Relaxed structures from a DFT study of these cases:
- the reaction Hf(C2H5)3* + Cl* + C2H6(g) → Hf(C2H5)4* + HCl(g) at a top Hf atom (originally bonded to 4 O and 3 Cl) on chlorinated monoclinic HfO2(-111), with 9.2 Cl per nm²
- the reaction Hf(C2H5)4* → Hf vacancy + Hf(C2H5)4(g) at a top Hf atom (originally bonded to 4 O and 3 Cl) on chlorinated monoclinic HfO2(-111), with 9.2 Cl per nm²
- the reaction Hf* + 4 Cl* → Hf vacancy + HfCl4(g) at a top Hf atom (originally bonded to 4 O and 3 Cl) on chlorinated monoclinic HfO2(-111), with 9.2 Cl per nm²
- the reaction Hf* + 4 Cl* + 4 C2H6(g) → Hf vacancy + Hf(C2H5)4(g) + 4 HCl(g) at a top Hf atom (originally bonded to 4 O and 3 Cl) on chlorinated monoclinic HfO2(-111), with 9.2 Cl per nm²
- a top Hf atom (originally bonded to 4 O and 3 Cl) carrying 3 C2H5 (the surface has 3 Cl fewer) on chlorinated monoclinic HfO2(-111), with 9.2 Cl per nm²
- a top Hf atom (originally bonded to 4 O and 3 Cl) carrying 4 C2H5 (the surface has 4 Cl fewer) on chlorinated monoclinic HfO2(-111), with 9.2 Cl per nm²

They can include metastable forms and reference structures, such as a clean host or a free molecule. Learned potentials proposed many of the starting structures, and made any amorphous part.

A slab (C8Cl20H20Hf36O60), relaxed in r2SCAN+rVV10 with the first 42 atoms held:
144
Lattice="11.8704 0 0 -4.9449 11.0328 0 0 0 30" pbc="T T F"
Cl 4.511 2.11 6
Cl -1.092 5.788 6.001
Cl 5.171 9.465 6
Cl -0.351 2.509 6.469
Cl 5.913 6.187 6.468
Cl 0.31 9.863 6.469
Cl 7.944 3.608 6.684
Cl 2.34 7.286 6.684
Cl -3.265 10.963 6.684
Cl 7.888 0.628 6.99
Cl 2.283 4.305 6.99
Cl -3.322 7.982 6.99
O 10.39 0.469 8.192
Hf 9.594 2.335 8.177
O 4.785 4.146 8.191
Hf 3.989 6.012 8.177
O -0.821 7.824 8.192
Hf -1.616 9.69 8.177
Hf 3.752 2.41 8.281
Hf -1.853 6.087 8.281
Hf 4.413 9.765 8.281
O 4.139 0.48 8.472
O -1.466 4.158 8.473
O 4.799 7.835 8.473
Hf 6.124 0.074 8.667
Hf 0.519 3.752 8.666
Hf 6.784 7.429 8.666
O 1.78 2.051 8.759
O 8.045 5.729 8.76
O 2.44 9.406 8.759
Hf 0.452 0.42 8.874
Hf 6.717 4.098 8.874
Hf 1.112 7.775 8.874
O 5.896 2.092 9.122
O 0.29 5.77 9.121
O 6.556 9.447 9.121
O -0.585 2.196 9.509
O 5.681 5.873 9.509
O 0.076 9.551 9.509
O 8.383 2.891 9.671
O 2.777 6.569 9.671
O -2.828 10.246 9.671
O 3.769 2.917 10.382
O -1.874 6.577 10.407
O 4.447 10.287 10.374
O 6.613 0.207 10.743
O 1.007 3.846 10.727
O 7.287 7.547 10.746
O 0.236 0.279 10.996
O 6.493 3.982 10.965
O 0.875 7.64 10.991
Hf -0.16 5.691 11.23
Hf 5.449 2.018 11.257
Hf 6.113 9.37 11.265
O 4.845 7.76 11.386
O 4.203 0.4 11.497
O -1.405 4.095 11.514
Hf -0.277 2.293 11.638
Hf 5.969 5.967 11.572
Hf 8.516 3.515 11.714
Hf 2.914 7.197 11.709
Hf 0.388 9.652 11.655
Hf -2.68 10.807 11.705
O -1.558 9.024 11.826
Hf 8.388 0.095 11.925
O 9.666 1.707 11.856
O 4.062 5.365 11.867
Hf 2.804 3.752 11.956
Hf -2.834 7.428 11.997
O 2.443 9.21 12.245
O 1.78 1.809 12.317
O 7.936 5.524 12.386
O 7.241 1.998 12.471
O 1.58 5.556 12.452
O -3.966 9.262 12.559
O 4.52 2.846 12.86
O -1.074 6.569 12.874
O 5.152 10.163 12.861
O -0.169 2.741 13.656
O 3.004 7.252 13.744
O 0.456 10.02 13.668
O -2.289 10.925 13.826
O 8.879 3.624 13.858
O 7.976 0.047 13.981
Cl 5.807 6.802 13.961
O 2.538 3.733 14.077
O -3.189 7.34 14.158
Hf 1.515 1.666 14.427
O 0.262 0.083 14.533
Hf 1.909 5.703 14.525
Hf 2.238 9.033 14.474
Hf 7.633 1.994 14.598
O 6.462 3.857 14.6
Hf 7.814 5.385 14.638
Hf -3.422 9.369 14.712
Hf -1.066 6.889 14.829
Hf 5.117 10.62 14.806
Hf 4.543 3.169 14.871
O 5.723 1.423 14.977
O 0.084 5.053 14.974
O 9.697 1.519 15.093
O 0.902 7.456 15.051
O -1.472 8.867 15.138
Hf -1.331 3.5 15.152
Hf -0.629 10.883 15.188
O 3.307 1.693 15.422
O 3.848 9.277 15.516
O -2.244 5.358 15.559
Cl 3.661 5.303 16.231
Cl 6.558 9.016 16.282
Cl 0.429 2.512 16.661
Cl 1.108 9.992 16.726
Cl 8.33 2.929 16.906
H 5.468 3.656 16.941
Cl 7.015 5.981 16.878
Cl -2.581 10.583 16.933
H 5.71 1.951 17.469
H 3.166 2.637 17.814
C 5.371 2.938 17.782
C 4.004 2.91 18.464
H 9.404 5.134 18.539
H 3.748 3.868 18.926
H 10.128 2.718 19.039
Hf 6.843 4.125 19.132
H 4.97 6.109 19.069
H 4.024 2.169 19.266
C 9.022 4.568 19.401
H 7.075 7.513 19.445
C 10.025 3.487 19.81
C 5.704 5.862 19.852
H -0.84 3.883 19.998
H 8.941 5.313 20.215
C 6.469 7.122 20.268
H 5.805 7.932 20.588
H 7.312 1.959 20.707
H 9.712 2.973 20.721
H 5.114 5.479 20.7
C 6.693 2.849 20.907
H 5.663 2.478 20.994
H 7.149 6.919 21.098
C 7.124 3.51 22.223
H 8.149 3.884 22.173
H 6.485 4.363 22.466
H 7.077 2.823 23.074
